Relaxed structures: P63/mmc BN(0001) on Fd-3m C(111)

7 cells of BN(0001) on 7 of C(111), with [4-510] along [2-31]; the film is strained by +0.6% and +0.6% in the plane and +0.6% along its normal. The learned potential PET-MAD placed the film on the substrate, for up to three pairs of terminations. DFT then relaxed up to 6 Å on each side of the interface, with the rest of the substrate held and the rest of the film rigid, and the same atoms of each slab alone.

The interface (42 B, 98 C, 7 H and 42 N atoms), relaxed in r2SCAN+rVV10:
189
Lattice="-1.2582 6.5379 0 -5.0329 -4.3586 0 0 0 46.08" pbc="T T F"
H -5.031 -1.453 6.7
H -2.515 -1.453 6.7
H -3.773 0.726 6.7
H -1.257 0.726 6.7
H -5.031 2.905 6.7
H -2.515 2.905 6.7
H -1.257 5.085 6.7
C -5.032 -1.453 7.8
C -2.516 -1.453 7.8
C -3.774 0.726 7.8
C -1.258 0.726 7.8
C -5.032 2.905 7.8
C -2.516 2.905 7.8
C -1.258 5.085 7.8
C -5.032 -2.906 8.284
C -3.774 -0.727 8.284
C -1.258 -0.727 8.284
C -5.032 1.452 8.284
C -2.516 1.452 8.284
C -3.774 3.632 8.284
C -1.258 3.632 8.284
C -5.033 -2.906 9.826
C -3.775 -0.727 9.826
C -1.258 -0.727 9.826
C -5.033 1.452 9.826
C -2.516 1.452 9.826
C -3.775 3.632 9.826
C -1.258 3.632 9.826
C -3.774 -2.18 10.338
C -5.033 0 10.338
C -2.516 0 10.338
C -3.774 2.179 10.338
C -1.258 2.179 10.338
C -2.516 4.358 10.338
C -1.258 6.537 10.338
C -3.775 -2.179 11.876
C -5.033 0 11.876
C -2.517 0 11.876
C 0 0 11.876
C -3.775 2.179 11.876
C -1.258 2.179 11.876
C -2.517 4.359 11.876
C -5.033 -1.453 12.39
C -2.517 -1.453 12.39
C -3.775 0.726 12.39
C -1.258 0.726 12.39
C -5.033 2.906 12.39
C -2.517 2.906 12.39
C -1.258 5.085 12.39
C -5.033 -1.453 13.931
C -2.517 -1.453 13.931
C -3.775 0.726 13.931
C -1.258 0.726 13.931
C -5.033 2.906 13.931
C -2.517 2.906 13.931
C -1.258 5.085 13.931
C -5.033 -2.906 14.444
C -3.775 -0.726 14.444
C -1.258 -0.726 14.444
C -5.033 1.453 14.444
C -2.517 1.453 14.444
C -3.775 3.632 14.444
C -1.258 3.632 14.444
C -5.033 -2.906 15.985
C -3.775 -0.726 15.985
C -1.258 -0.726 15.985
C -5.033 1.453 15.985
C -2.517 1.453 15.985
C -3.775 3.632 15.985
C -1.258 3.632 15.985
C -3.775 -2.179 16.499
C -5.033 0 16.499
C -2.517 0 16.499
C 0 0 16.499
C -3.775 2.179 16.499
C -1.258 2.179 16.499
C -2.517 4.359 16.499
C -3.775 -2.18 18.046
C -5.035 0.003 18.031
C -0.004 -0.003 18.046
C -1.261 2.177 18.036
C -2.52 0.007 18.05
C -3.774 2.186 18.055
C -2.515 4.355 18.056
C -5.039 -1.448 18.515
C -2.516 -1.448 18.542
C -3.783 0.735 18.547
C -1.259 0.729 18.555
C -5.04 2.903 18.555
C -2.51 2.902 18.561
C -1.256 5.077 18.558
C -5.016 -1.449 20.046
C -3.77 0.733 20.148
C -1.255 0.74 20.099
C -5.044 2.937 20.137
C -1.262 5.082 20.11
C -2.5 -1.44 20.219
C -2.522 2.888 20.189
C -3.773 -0.719 20.406
C -3.768 3.639 20.49
C -5.052 -2.85 20.604
C -1.206 -0.692 20.645
C -2.522 1.416 20.64
C -5.075 1.474 20.624
C -1.211 3.608 20.626
B -5.251 -2.537 22.242
N -5.365 1.507 22.172
N -0.904 3.399 22.183
B -0.83 -0.507 22.29
B -4.901 0.115 22.517
B -2.571 1.121 22.508
N -3.533 -0.08 22.787
N -1.161 0.836 22.815
B -4.528 2.679 22.787
N -3.869 -2.57 22.898
B -2.307 3.583 22.861
B -2.977 -1.446 22.997
N -3.137 2.435 22.982
N -2.791 4.896 23.015
B -3.996 -2.567 25.986
N -3.094 -1.425 25.982
N -0.759 -0.492 26.013
B -3.633 -0.076 25.978
N -5.074 0.131 25.962
B -1.297 0.857 25.978
N -2.736 1.062 25.989
B -5.617 1.482 25.994
N -0.398 2 25.994
B -3.275 2.41 25.995
N -4.715 2.62 25.989
B -0.94 3.345 25.998
N -2.377 3.553 26.016
B -2.911 4.905 26.002
N -4.007 -2.591 29.259
B -3.108 -1.45 29.259
B -0.771 -0.516 29.259
N -3.647 -0.101 29.259
B -5.085 0.107 29.259
N -1.31 0.833 29.259
B -2.748 1.041 29.259
N -5.624 1.456 29.259
B -0.412 1.975 29.259
N -3.288 2.39 29.259
B -4.726 2.597 29.259
N -0.951 3.324 29.259
B -2.389 3.531 29.259
N -2.928 4.881 29.259
B -4.007 -2.591 32.513
N -3.108 -1.45 32.513
N -0.771 -0.516 32.513
B -3.647 -0.101 32.513
N -5.085 0.107 32.513
B -1.31 0.833 32.513
N -2.748 1.041 32.513
B -5.624 1.456 32.513
N -0.412 1.975 32.513
B -3.288 2.39 32.513
N -4.726 2.597 32.513
B -0.951 3.324 32.513
N -2.389 3.531 32.513
B -2.928 4.881 32.513
N -3.996 -2.603 35.898
B -3.096 -1.461 35.899
B -0.76 -0.527 35.899
N -3.636 -0.112 35.898
B -5.074 0.095 35.899
N -1.3 0.822 35.898
B -2.737 1.029 35.899
N -5.613 1.444 35.898
B -0.4 1.963 35.899
N -3.277 2.378 35.898
B -4.714 2.586 35.899
N -0.94 3.312 35.898
B -2.377 3.52 35.899
N -2.917 4.869 35.898
B -4.001 -2.581 39.229
N -3.102 -1.44 39.23
N -0.765 -0.506 39.23
B -3.641 -0.091 39.229
N -5.079 0.117 39.23
B -1.305 0.843 39.229
N -2.743 1.051 39.23
B -5.619 1.466 39.229
N -0.406 1.985 39.23
B -3.282 2.4 39.229
N -4.72 2.607 39.23
B -0.945 3.334 39.229
N -2.383 3.541 39.23
B -2.922 4.891 39.229

The strained slab of P63/mmc BN(0001) alone (42 B and 42 N atoms), relaxed in r2SCAN+rVV10:
84
Lattice="-1.2582 6.5379 0 -5.0329 -4.3586 0 0 0 30.24" pbc="T T F"
N -3.974 -2.596 6.773
B -3.075 -1.455 6.774
B -0.738 -0.52 6.774
N -3.614 -0.106 6.773
B -5.052 0.102 6.773
N -1.277 0.828 6.773
B -2.715 1.036 6.774
N -5.591 1.451 6.773
B -0.379 1.97 6.774
N -3.255 2.385 6.773
B -4.692 2.593 6.774
N -0.918 3.319 6.773
B -2.356 3.527 6.774
N -2.896 4.876 6.773
B -3.985 -2.607 10.12
N -3.086 -1.465 10.121
N -0.75 -0.531 10.121
B -3.625 -0.116 10.121
N -5.064 0.091 10.121
B -1.288 0.818 10.121
N -2.727 1.025 10.121
B -5.603 1.44 10.12
N -0.39 1.959 10.121
B -3.266 2.374 10.121
N -4.704 2.582 10.121
B -0.929 3.308 10.12
N -2.367 3.516 10.121
B -2.906 4.865 10.12
N -3.985 -2.597 13.497
B -3.086 -1.456 13.497
B -0.749 -0.521 13.497
N -3.625 -0.106 13.497
B -5.063 0.101 13.497
N -1.288 0.828 13.497
B -2.726 1.035 13.497
N -5.602 1.45 13.497
B -0.39 1.969 13.497
N -3.265 2.384 13.497
B -4.704 2.592 13.497
N -0.929 3.318 13.497
B -2.367 3.526 13.497
N -2.906 4.875 13.497
B -3.985 -2.597 16.75
N -3.086 -1.456 16.75
N -0.749 -0.521 16.75
B -3.625 -0.106 16.75
N -5.063 0.101 16.75
B -1.288 0.828 16.75
N -2.726 1.035 16.75
B -5.602 1.45 16.75
N -0.39 1.969 16.75
B -3.265 2.384 16.75
N -4.704 2.592 16.75
B -0.929 3.318 16.75
N -2.367 3.526 16.75
B -2.906 4.875 16.75
N -3.974 -2.609 20.136
B -3.074 -1.467 20.136
B -0.737 -0.533 20.136
N -3.614 -0.118 20.136
B -5.051 0.09 20.136
N -1.277 0.816 20.136
B -2.715 1.024 20.136
N -5.591 1.439 20.136
B -0.378 1.958 20.136
N -3.255 2.373 20.136
B -4.692 2.581 20.136
N -0.918 3.307 20.136
B -2.355 3.515 20.136
N -2.895 4.863 20.136
B -3.979 -2.587 23.466
N -3.08 -1.446 23.468
N -0.743 -0.511 23.468
B -3.619 -0.096 23.466
N -5.057 0.111 23.468
B -1.282 0.838 23.466
N -2.72 1.045 23.468
B -5.596 1.46 23.466
N -0.384 1.979 23.468
B -3.26 2.394 23.466
N -4.698 2.602 23.468
B -0.923 3.328 23.466
N -2.361 3.536 23.468
B -2.9 4.885 23.466
